Relaxed structures: Fm-3m KCl(100) on F-43m InSb(110)

3 cells of KCl(100) on 2 of InSb(110), with [011] along [1-10]; the film is strained by +4.6% and −1.4% in the plane and −0.2% along its normal. The learned potential PET-MAD placed the film on the substrate, for up to three pairs of terminations. DFT then relaxed up to 6 Å on each side of the interface, with the rest of the substrate held and the rest of the film rigid, and the same atoms of each slab alone.

The interface (18 Cl, 20 In, 18 K and 20 Sb atoms), relaxed in r2SCAN+rVV10:
76
Lattice="4.6157 0 0 0 13.055 0 0 0 53.76" pbc="T T F"
Sb 0 5.098 6.925
Sb 0 11.625 6.925
In 2.305 3.734 7.742
In 2.305 10.262 7.742
In 0.006 6.472 9.426
In 0.006 13 9.426
Sb 2.314 1.583 9.52
Sb 2.314 8.11 9.52
In 2.308 3.264 11.794
Sb 0 4.896 11.794
In 2.308 9.791 11.794
Sb 0 11.423 11.794
In 0 0 14.102
Sb 2.308 1.632 14.102
In 0 6.528 14.102
Sb 2.308 8.159 14.102
In 2.308 3.264 16.41
Sb 0 4.896 16.41
In 2.308 9.791 16.41
Sb 0 11.423 16.41
In 0 0 18.718
Sb 2.308 1.632 18.718
In 0 6.528 18.718
Sb 2.308 8.159 18.718
In 2.308 3.264 21.026
Sb 0 4.896 21.026
In 2.308 9.791 21.026
Sb 0 11.423 21.026
In 0 0 23.334
Sb 2.308 1.632 23.334
In 0 6.528 23.334
Sb 2.308 8.159 23.334
Sb 4.61 11.359 25.579
In 2.302 3.259 25.671
Sb 4.61 4.909 25.702
In 2.302 9.733 25.659
In 4.608 0.445 27.35
In 4.61 6.881 27.774
Sb 2.301 1.807 28.134
Sb 2.302 8.436 28.11
Cl 4.613 6.042 30.557
K 2.308 3.809 31.096
K 2.308 12.611 31.275
Cl 4.615 1.71 31.413
K 2.313 8.37 31.409
Cl 0.003 10.461 31.417
Cl 2.312 3.989 34.304
K 0.003 1.746 34.404
K 0.005 6.077 34.361
Cl 2.313 8.216 34.428
K 0.007 10.491 34.43
Cl 2.312 12.632 34.428
Cl 0.006 1.758 37.502
K 2.314 3.934 37.502
Cl 0.006 6.11 37.502
K 2.314 8.286 37.502
Cl 0.006 10.461 37.502
K 2.314 12.637 37.502
K 0.006 1.758 40.617
Cl 2.314 3.934 40.617
K 0.006 6.11 40.617
Cl 2.314 8.286 40.617
K 0.006 10.461 40.617
Cl 2.314 12.637 40.617
Cl 0 1.756 43.732
K 2.325 3.942 43.735
Cl 0 6.108 43.732
K 2.325 8.293 43.735
Cl 0 10.46 43.732
K 2.325 12.645 43.735
K 0.006 1.758 46.825
Cl 2.312 3.931 46.844
K 0.006 6.109 46.825
Cl 2.312 8.283 46.844
K 0.006 10.461 46.825
Cl 2.312 12.635 46.844

The strained slab of Fm-3m KCl(100) alone (18 Cl and 18 K atoms), relaxed in r2SCAN+rVV10:
36
Lattice="4.6157 0 0 0 13.055 0 0 0 28.8" pbc="T T F"
Cl 0.001 1.755 6.623
K 2.309 3.937 6.641
Cl 0 6.11 6.614
Cl 0.003 10.463 6.632
K 2.311 8.293 6.663
K 2.309 12.636 6.658
K 0.007 1.755 9.73
Cl 2.312 3.93 9.729
K 0.001 6.103 9.719
Cl 2.312 8.287 9.735
K 0.008 10.466 9.735
Cl 2.312 12.637 9.737
Cl 0.008 1.762 12.844
K 2.316 3.938 12.844
Cl 0.008 6.113 12.844
K 2.316 8.289 12.844
Cl 0.008 10.465 12.844
K 2.316 12.641 12.844
K 0.008 1.762 15.959
Cl 2.316 3.938 15.959
K 0.008 6.113 15.959
Cl 2.316 8.289 15.959
K 0.008 10.465 15.959
Cl 2.316 12.641 15.959
Cl 0.003 1.76 19.074
K 2.327 3.945 19.077
Cl 0.003 6.112 19.074
K 2.327 8.297 19.077
Cl 0.003 10.463 19.074
K 2.327 12.649 19.077
K 0.008 1.761 22.167
Cl 2.315 3.935 22.186
K 0.008 6.113 22.167
Cl 2.315 8.287 22.186
K 0.008 10.465 22.167
Cl 2.315 12.638 22.186
